Relaxed structures from a DFT study of Sb on Ga's site at the antiphase boundary on (110) in GaP (F-43m); after sliding sideways from the ideal structure

They can include metastable forms, forms that only their symmetry keeps from distorting, and reference structures, such as a clean host or a free molecule. Many lattices were held, and may come from another functional. Learned potentials proposed many of the starting structures, and made any amorphous part.

A periodic cell with the fault and a point defect at one site (107 Ga, 108 P and 1 Sb atoms), relaxed in r2SCAN:
216
Lattice="0 10.9329 0 -11.5961 0 0 0 0 34.8195" pbc="T T T"
P -7.733 4.308 0.938
P -3.868 4.308 0.938
P -0.003 4.306 0.933
P -7.732 9.774 0.937
P -3.869 9.774 0.937
P -0.003 9.774 0.937
Ga -9.665 2.943 0.953
Ga -5.801 2.944 0.954
Ga -1.936 2.943 0.953
Ga -9.665 8.411 0.954
Ga -5.801 8.409 0.955
Ga -1.936 8.41 0.954
Ga -0.002 5.679 2.846
Ga -7.732 0.212 2.854
Ga -3.869 0.212 2.854
Ga -0.002 0.213 2.854
P -9.665 1.576 2.894
P -5.8 1.578 2.895
P -1.936 1.576 2.894
Ga -7.734 5.678 2.856
Ga -3.867 5.677 2.857
P -9.666 7.043 2.895
P -5.801 7.041 2.897
P -1.935 7.043 2.894
Ga -9.666 2.961 4.825
Ga -5.8 2.963 4.828
Ga -1.936 2.961 4.826
P -7.734 4.32 4.776
P -3.867 4.32 4.777
P -0.003 4.318 4.758
Ga -9.665 8.431 4.826
Ga -5.8 8.427 4.828
Ga -1.935 8.431 4.824
P -7.731 9.787 4.772
P -3.869 9.786 4.771
P -0.002 9.788 4.773
P -9.664 1.504 6.738
P -5.799 1.511 6.743
P -1.936 1.506 6.741
P -9.663 6.981 6.74
P -5.799 6.976 6.744
P -1.932 6.981 6.739
Ga -7.73 0.091 6.781
Ga -3.87 0.091 6.779
Ga -0.002 0.09 6.783
Ga -7.734 5.562 6.783
Ga -3.863 5.564 6.784
Ga 0 5.564 6.756
Ga -7.737 4.013 8.622
Ga -3.86 4.021 8.627
Ga -0.001 4.01 8.58
Ga -7.726 9.48 8.626
Ga -3.869 9.481 8.623
Ga -0.001 9.481 8.629
P -9.666 2.595 8.657
P -5.795 2.611 8.659
P -1.933 2.597 8.661
P -9.662 8.065 8.666
P -5.799 8.058 8.67
P -1.936 8.066 8.664
Ga -9.655 1.142 10.577
Ga -1.932 1.147 10.583
Ga -5.786 1.168 10.575
P -7.741 5.238 10.638
P -3.868 5.245 10.646
P -0.006 5.25 10.576
Ga -9.664 6.609 10.579
Ga -5.811 6.594 10.582
Ga -1.939 6.608 10.575
P -11.593 10.725 10.637
P -7.708 10.74 10.623
P -3.869 10.725 10.629
P -9.656 2.522 12.516
P -5.79 2.526 12.532
P -1.927 2.517 12.531
Ga -11.582 3.884 12.474
P -9.631 8.045 12.48
P -5.817 7.968 12.517
P -1.947 8.013 12.494
Ga -3.904 9.336 12.526
Ga -7.711 9.398 12.544
Ga -7.723 3.891 12.566
Ga -3.857 3.891 12.572
Ga -11.594 9.358 12.55
P -11.501 5.429 14.219
Ga -1.99 1.058 14.419
Ga -9.57 6.708 14.422
Ga -1.911 6.655 14.432
Ga -9.701 1.162 14.462
Ga -5.813 1.157 14.478
P -3.821 5.243 14.508
P -7.705 5.265 14.487
Ga -5.76 6.615 14.481
P -7.751 10.738 14.496
P -3.921 10.661 14.46
P -0.013 10.702 14.489
P -2.234 2.203 16.427
P -9.709 2.533 16.427
P -5.869 2.521 16.426
Ga -3.919 3.845 16.426
Ga -7.775 3.92 16.426
Sb -0.249 4.02 16.425
P -9.644 7.994 16.426
P -5.793 7.981 16.426
P -1.914 7.966 16.426
Ga -11.59 9.347 16.426
Ga -3.857 9.34 16.426
Ga -7.723 9.369 16.426
P -3.82 5.241 18.345
Ga -1.989 1.055 18.435
Ga -9.699 1.16 18.391
Ga -5.811 1.155 18.374
P -7.705 5.262 18.366
Ga -5.76 6.613 18.371
Ga -9.569 6.705 18.429
Ga -1.91 6.653 18.419
P -7.75 10.736 18.356
P -3.92 10.659 18.394
P -0.011 10.7 18.364
P -11.5 5.424 18.63
P -9.653 2.519 20.337
P -5.787 2.522 20.321
P -1.923 2.513 20.322
Ga -7.719 3.888 20.287
Ga -3.853 3.887 20.28
P -5.814 7.963 20.336
Ga -3.901 9.331 20.326
Ga -11.591 9.355 20.301
Ga -7.707 9.393 20.307
Ga -11.579 3.881 20.377
P -9.628 8.04 20.372
P -1.944 8.008 20.358
P -7.736 5.233 22.215
P -3.864 5.241 22.207
P -11.589 10.72 22.216
P -7.703 10.735 22.23
P -3.865 10.72 22.224
Ga -9.65 1.137 22.276
Ga -1.928 1.143 22.27
Ga -5.781 1.163 22.277
P -0.001 5.245 22.275
Ga -9.66 6.604 22.273
Ga -5.806 6.589 22.27
Ga -1.934 6.603 22.277
P -9.66 2.589 24.195
P -5.79 2.605 24.194
P -1.927 2.592 24.191
Ga -7.731 4.007 24.23
Ga -3.855 4.015 24.226
P -9.657 8.06 24.187
P -5.793 8.052 24.183
P -1.93 8.06 24.189
Ga -11.592 9.475 24.223
Ga -7.72 9.474 24.226
Ga -3.864 9.476 24.229
Ga -11.592 4.005 24.271
Ga -11.594 0.085 26.07
Ga -7.725 0.086 26.07
Ga -3.864 0.086 26.073
P -9.659 1.499 26.113
P -5.794 1.506 26.109
P -1.931 1.501 26.111
Ga -11.591 5.558 26.096
Ga -7.729 5.557 26.069
Ga -3.858 5.558 26.069
P -9.658 6.976 26.112
P -5.794 6.97 26.109
P -1.927 6.975 26.114
Ga -9.661 2.956 28.027
Ga -5.796 2.958 28.024
Ga -1.931 2.956 28.026
Ga -9.66 8.427 28.026
Ga -5.796 8.423 28.025
Ga -1.93 8.426 28.028
P -11.594 4.314 28.094
P -7.729 4.315 28.077
P -3.863 4.315 28.076
P -11.594 9.783 28.08
P -7.726 9.783 28.08
P -3.864 9.782 28.082
Ga -7.729 0.209 29.998
Ga -3.865 0.209 29.999
Ga 0.001 0.209 29.998
P -9.662 1.572 29.959
P -5.797 1.575 29.958
P -1.932 1.573 29.958
Ga -7.731 5.674 29.996
Ga -3.864 5.674 29.995
Ga 0.001 5.676 30.006
P -9.662 7.04 29.958
P -5.797 7.038 29.956
P -1.932 7.04 29.958
Ga -9.664 2.941 31.899
Ga -5.799 2.942 31.898
Ga -1.934 2.942 31.899
P -7.732 4.306 31.915
P -3.866 4.306 31.915
P -0.001 4.305 31.92
Ga -9.663 8.409 31.898
Ga -5.799 8.407 31.897
Ga -1.934 8.408 31.898
P -7.73 9.772 31.916
P -3.867 9.772 31.916
P -0.001 9.772 31.916
Ga -7.732 0.209 33.836
Ga -3.868 0.209 33.836
Ga -0.002 0.209 33.836
P -9.665 1.574 33.836
P -5.8 1.575 33.836
P -1.935 1.574 33.836
Ga -7.733 5.676 33.836
Ga -3.868 5.675 33.836
Ga -0.002 5.676 33.836
P -9.666 7.042 33.836
P -5.8 7.041 33.836
P -1.935 7.042 33.836

A periodic cell with the fault and a point defect at one site (107 Ga, 108 P and 1 Sb atoms), relaxed in r2SCAN:
216
Lattice="0 10.9329 0 -11.5961 0 0 0 0 34.8195" pbc="T T T"
P -7.73 4.308 0.941
P -3.864 4.308 0.941
P 0.001 4.307 0.936
P -7.729 9.774 0.94
P -3.865 9.775 0.94
P 0.001 9.775 0.941
Ga -9.662 2.944 0.957
Ga -5.797 2.945 0.957
Ga -1.932 2.944 0.957
Ga -9.662 8.411 0.958
Ga -5.797 8.409 0.958
Ga -1.932 8.411 0.958
Ga 0.001 5.678 2.85
Ga -7.729 0.212 2.857
Ga -3.866 0.212 2.857
Ga 0.001 0.212 2.858
P -9.662 1.576 2.897
P -5.797 1.578 2.899
P -1.933 1.576 2.898
Ga -7.73 5.677 2.86
Ga -3.864 5.677 2.86
P -9.663 7.043 2.898
P -5.797 7.041 2.899
P -1.932 7.043 2.898
Ga -9.662 2.96 4.829
Ga -5.797 2.962 4.832
Ga -1.932 2.96 4.83
P -7.73 4.319 4.779
P -3.864 4.319 4.78
P 0.001 4.317 4.762
Ga -9.662 8.43 4.829
Ga -5.797 8.426 4.831
Ga -1.932 8.43 4.829
P -7.728 9.786 4.775
P -3.866 9.786 4.774
P 0.001 9.786 4.776
P -9.661 1.503 6.743
P -5.797 1.509 6.746
P -1.933 1.503 6.743
P -9.662 6.98 6.744
P -5.797 6.974 6.747
P -1.931 6.98 6.743
Ga -11.595 0.088 6.786
Ga -7.727 0.089 6.784
Ga -3.866 0.089 6.783
Ga -11.595 5.562 6.76
Ga -7.733 5.562 6.786
Ga -3.861 5.562 6.786
Ga -7.736 4.014 8.627
Ga -3.858 4.016 8.627
Ga 0.001 4.009 8.584
Ga -7.725 9.478 8.628
Ga -3.868 9.478 8.627
Ga 0.001 9.479 8.633
P -9.664 2.594 8.661
P -5.796 2.61 8.661
P -1.93 2.594 8.662
P -9.661 8.063 8.67
P -5.797 8.056 8.673
P -1.933 8.063 8.669
Ga -9.659 1.144 10.582
Ga -1.935 1.145 10.583
Ga -5.795 1.167 10.577
P -7.735 5.24 10.643
P -3.862 5.241 10.644
P 0 5.245 10.582
Ga -9.662 6.606 10.583
Ga -5.799 6.591 10.582
Ga -1.933 6.606 10.582
P -7.716 10.734 10.627
P -3.876 10.731 10.628
P 0.001 10.724 10.641
P -9.661 2.52 12.526
P -5.796 2.528 12.533
P -1.933 2.519 12.528
Ga -11.594 3.885 12.485
P -9.638 8.03 12.492
P -5.801 7.967 12.514
P -1.955 8.024 12.494
Ga -7.701 9.369 12.536
Ga -3.897 9.358 12.533
Ga -7.73 3.892 12.571
Ga -3.863 3.892 12.572
Ga 0.001 9.358 12.556
P -11.582 5.44 14.222
Ga -9.647 1.112 14.443
Ga -1.964 1.095 14.436
Ga -9.619 6.689 14.435
Ga -1.961 6.68 14.437
Ga -5.8 1.161 14.48
P -7.733 5.262 14.496
P -3.854 5.258 14.5
Ga -5.793 6.621 14.479
P -7.713 10.701 14.48
P -3.896 10.688 14.473
P -0.002 10.709 14.492
P -2.142 2.326 16.429
P -9.514 2.381 16.429
P -5.81 2.526 16.429
Ga -7.716 3.901 16.429
Ga -3.896 3.889 16.429
Sb -0.039 3.942 16.43
P -9.659 7.99 16.429
P -5.798 7.981 16.429
P -1.932 7.986 16.429
Ga -7.726 9.359 16.429
Ga -3.868 9.354 16.429
Ga 0.001 9.353 16.428
Ga -9.648 1.112 18.415
Ga -1.965 1.096 18.421
Ga -5.8 1.161 18.379
P -7.733 5.261 18.362
P -3.854 5.258 18.359
Ga -5.793 6.621 18.379
Ga -9.619 6.689 18.423
Ga -1.961 6.681 18.422
P -7.713 10.701 18.378
P -3.896 10.688 18.384
P -0.003 10.709 18.365
P -11.582 5.442 18.636
P -9.662 2.52 20.332
P -5.797 2.528 20.325
P -1.933 2.519 20.33
Ga -7.731 3.892 20.287
Ga -3.864 3.892 20.286
P -5.802 7.967 20.344
Ga -7.702 9.369 20.323
Ga -3.898 9.359 20.325
Ga 0 9.358 20.301
Ga 0.001 3.886 20.374
P -9.639 8.03 20.367
P -1.956 8.025 20.364
P -7.737 5.24 22.215
P -3.863 5.242 22.214
P -7.717 10.735 22.231
P -3.877 10.732 22.23
P 0 10.723 22.217
Ga -9.66 1.145 22.276
Ga -1.936 1.146 22.275
Ga -5.797 1.168 22.282
P -0.001 5.246 22.276
Ga -9.664 6.607 22.276
Ga -5.801 6.591 22.276
Ga -1.934 6.607 22.277
P -9.666 2.595 24.197
P -5.798 2.611 24.198
P -1.932 2.595 24.196
Ga -7.738 4.015 24.232
Ga -3.859 4.017 24.231
P -9.662 8.064 24.189
P -5.799 8.056 24.186
P -1.935 8.064 24.19
Ga -7.727 9.479 24.231
Ga -3.87 9.479 24.231
Ga 0 9.48 24.225
Ga 0 4.01 24.274
Ga -7.729 0.09 26.075
Ga -3.868 0.09 26.075
Ga -0.001 0.089 26.072
P -9.663 1.504 26.116
P -5.799 1.51 26.113
P -1.935 1.504 26.116
Ga -7.734 5.562 26.072
Ga -3.863 5.563 26.072
Ga 0 5.563 26.099
P -9.664 6.981 26.115
P -5.799 6.975 26.112
P -1.933 6.981 26.116
Ga -9.663 2.96 28.029
Ga -5.798 2.962 28.027
Ga -1.934 2.96 28.029
Ga -9.663 8.431 28.03
Ga -5.798 8.427 28.028
Ga -1.933 8.431 28.031
P -7.732 4.32 28.08
P -3.865 4.32 28.08
P -0.001 4.318 28.097
P -7.729 9.786 28.084
P -3.867 9.786 28.084
P 0 9.787 28.083
Ga -7.73 0.213 30.002
Ga -3.867 0.212 30.002
Ga 0 0.213 30.001
P -9.663 1.576 29.962
P -5.798 1.578 29.961
P -1.934 1.576 29.961
Ga -7.732 5.677 30
Ga -3.865 5.677 30
Ga 0 5.679 30.009
P -9.664 7.043 29.961
P -5.798 7.042 29.96
P -1.933 7.043 29.961
Ga -9.663 2.944 31.902
Ga -5.798 2.945 31.902
Ga -1.933 2.944 31.902
P -7.731 4.309 31.919
P -3.865 4.308 31.919
P 0 4.307 31.923
Ga -9.663 8.411 31.901
Ga -5.798 8.41 31.901
Ga -1.933 8.412 31.902
P -7.73 9.775 31.919
P -3.866 9.775 31.919
P 0 9.775 31.918
Ga -7.729 0.211 33.839
Ga -3.865 0.211 33.839
Ga 0.001 0.211 33.839
P -9.662 1.576 33.839
P -5.797 1.577 33.839
P -1.932 1.576 33.839
Ga -7.73 5.678 33.839
Ga -3.864 5.678 33.839
Ga 0.001 5.678 33.839
P -9.663 7.044 33.839
P -5.797 7.043 33.839
P -1.932 7.044 33.839

A periodic cell with the fault and a point defect at one site (107 Ga, 108 P and 1 Sb atoms), relaxed in r2SCAN:
216
Lattice="0 10.9329 0 -11.5961 0 0 0 0 34.8195" pbc="T T T"
P -7.733 4.304 0.937
P -3.867 4.305 0.937
P -0.002 4.303 0.932
P -7.732 9.771 0.937
P -3.868 9.771 0.937
P -0.002 9.771 0.937
Ga -9.665 2.94 0.953
Ga -5.8 2.941 0.954
Ga -1.935 2.94 0.953
Ga -9.665 8.407 0.954
Ga -5.8 8.406 0.955
Ga -1.935 8.407 0.954
Ga -0.002 5.675 2.846
Ga -7.732 0.208 2.854
Ga -3.868 0.208 2.855
Ga -0.002 0.209 2.855
P -9.664 1.573 2.894
P -5.8 1.574 2.895
P -1.935 1.572 2.894
Ga -7.733 5.673 2.857
Ga -3.867 5.674 2.856
P -9.665 7.039 2.894
P -5.8 7.038 2.896
P -1.935 7.04 2.895
Ga -9.665 2.957 4.827
Ga -5.8 2.958 4.828
Ga -1.935 2.956 4.825
P -7.733 4.316 4.777
P -3.867 4.316 4.775
P -0.002 4.314 4.758
Ga -9.666 8.427 4.824
Ga -5.8 8.423 4.828
Ga -1.936 8.427 4.826
P -7.731 9.782 4.771
P -3.87 9.783 4.772
P -0.002 9.783 4.773
P -9.663 1.501 6.741
P -5.8 1.507 6.743
P -1.935 1.499 6.738
P -9.667 6.976 6.738
P -5.801 6.971 6.744
P -1.936 6.976 6.74
Ga -7.73 0.086 6.78
Ga -3.87 0.086 6.782
Ga -0.001 0.086 6.783
Ga -7.737 5.559 6.784
Ga -3.866 5.557 6.783
Ga -0.004 5.559 6.757
Ga -7.74 4.016 8.627
Ga -3.862 4.008 8.622
Ga -0.002 4.005 8.581
Ga -7.73 9.476 8.624
Ga -3.873 9.474 8.626
Ga -0.002 9.475 8.629
P -9.667 2.592 8.661
P -5.804 2.606 8.659
P -1.933 2.589 8.658
P -9.664 8.06 8.664
P -5.801 8.052 8.67
P -1.937 8.06 8.666
Ga -9.666 1.143 10.583
Ga -1.943 1.137 10.577
Ga -5.812 1.163 10.575
P -11.593 5.244 10.578
P -7.731 5.24 10.646
P -3.858 5.233 10.638
Ga -9.661 6.602 10.576
Ga -5.788 6.588 10.581
Ga -1.934 6.604 10.58
P -7.729 10.721 10.63
P -3.89 10.735 10.623
P -0.005 10.719 10.637
P -9.67 2.512 12.531
P -5.807 2.521 12.532
P -1.941 2.518 12.516
Ga -0.014 3.88 12.477
P -9.65 8.008 12.495
P -5.781 7.962 12.516
P -1.967 8.039 12.481
Ga -7.694 9.332 12.526
Ga -3.888 9.391 12.543
Ga -7.74 3.886 12.572
Ga -3.874 3.886 12.566
Ga -0.004 9.353 12.551
P -0.09 5.426 14.222
Ga -9.607 1.055 14.42
Ga -9.681 6.653 14.433
Ga -2.022 6.702 14.423
Ga -5.785 1.152 14.478
Ga -1.901 1.153 14.459
P -7.772 5.24 14.507
P -3.888 5.26 14.487
Ga -5.833 6.611 14.481
P -11.584 10.698 14.489
P -7.677 10.657 14.46
P -3.849 10.73 14.495
P -9.361 2.204 16.428
P -5.731 2.517 16.427
P -1.903 2.517 16.427
Ga -7.677 3.844 16.426
Ga -3.825 3.915 16.426
Sb -11.362 4.002 16.424
P -9.679 7.964 16.426
P -5.802 7.976 16.426
P -1.95 7.99 16.426
Ga -7.737 9.337 16.427
Ga -0.005 9.343 16.426
Ga -3.873 9.364 16.426
P -7.771 5.239 18.346
Ga -9.607 1.054 18.435
Ga -5.785 1.152 18.375
Ga -1.9 1.152 18.393
P -3.887 5.258 18.366
Ga -5.832 6.61 18.372
Ga -9.681 6.651 18.418
Ga -2.021 6.7 18.428
P -11.584 10.697 18.364
P -7.677 10.656 18.394
P -3.848 10.73 18.358
P -0.089 5.421 18.628
P -9.67 2.51 20.323
P -5.806 2.52 20.321
P -1.94 2.516 20.337
Ga -7.74 3.884 20.281
Ga -3.874 3.884 20.287
P -5.781 7.96 20.336
Ga -7.694 9.329 20.326
Ga -3.887 9.388 20.308
Ga -0.003 9.351 20.301
Ga -0.013 3.878 20.376
P -9.65 8.005 20.357
P -1.966 8.036 20.37
P -7.73 5.239 22.207
P -3.858 5.231 22.215
P -7.729 10.718 22.223
P -3.889 10.733 22.229
P -0.005 10.717 22.216
Ga -9.666 1.14 22.271
Ga -1.943 1.135 22.276
Ga -5.812 1.16 22.277
P -11.593 5.242 22.274
Ga -9.66 6.601 22.277
Ga -5.788 6.587 22.271
Ga -1.934 6.602 22.273
P -9.667 2.59 24.191
P -5.804 2.604 24.193
P -1.933 2.588 24.195
Ga -7.739 4.014 24.226
Ga -3.862 4.006 24.231
P -9.664 8.058 24.188
P -5.8 8.051 24.182
P -1.937 8.058 24.186
Ga -7.73 9.474 24.23
Ga -3.873 9.473 24.227
Ga -0.002 9.474 24.224
Ga -0.002 4.004 24.271
Ga -7.731 0.085 26.073
Ga -3.87 0.085 26.07
Ga -0.001 0.085 26.07
P -9.664 1.5 26.112
P -5.801 1.505 26.109
P -1.936 1.498 26.114
Ga -7.737 5.558 26.068
Ga -3.866 5.556 26.069
Ga -0.004 5.557 26.095
P -9.667 6.974 26.114
P -5.801 6.97 26.108
P -1.936 6.975 26.112
Ga -9.665 2.956 28.026
Ga -5.8 2.957 28.024
Ga -1.936 2.955 28.027
Ga -9.666 8.425 28.028
Ga -5.801 8.422 28.025
Ga -1.936 8.426 28.027
P -7.734 4.315 28.076
P -3.867 4.315 28.077
P -0.003 4.313 28.094
P -7.732 9.781 28.081
P -3.87 9.782 28.08
P -0.002 9.782 28.08
Ga -7.732 0.208 29.998
Ga -3.869 0.208 29.998
Ga -0.003 0.208 29.997
P -9.665 1.571 29.958
P -5.801 1.574 29.957
P -1.936 1.571 29.958
Ga -7.733 5.673 29.996
Ga -3.867 5.673 29.996
Ga -0.003 5.674 30.006
P -9.666 7.038 29.958
P -5.8 7.037 29.956
P -1.935 7.039 29.958
Ga -9.666 2.94 31.899
Ga -5.801 2.941 31.898
Ga -1.936 2.94 31.899
P -7.734 4.304 31.915
P -3.868 4.304 31.915
P -0.003 4.303 31.92
Ga -9.665 8.407 31.898
Ga -5.801 8.405 31.898
Ga -1.936 8.407 31.898
P -7.732 9.77 31.916
P -3.869 9.771 31.915
P -0.002 9.77 31.915
Ga -7.733 0.206 33.836
Ga -3.869 0.206 33.836
Ga -0.003 0.206 33.836
P -9.666 1.571 33.836
P -5.801 1.573 33.836
P -1.936 1.571 33.836
Ga -7.734 5.673 33.836
Ga -3.868 5.673 33.836
Ga -0.003 5.674 33.836
P -9.666 7.04 33.836
P -5.801 7.039 33.836
P -1.936 7.04 33.836
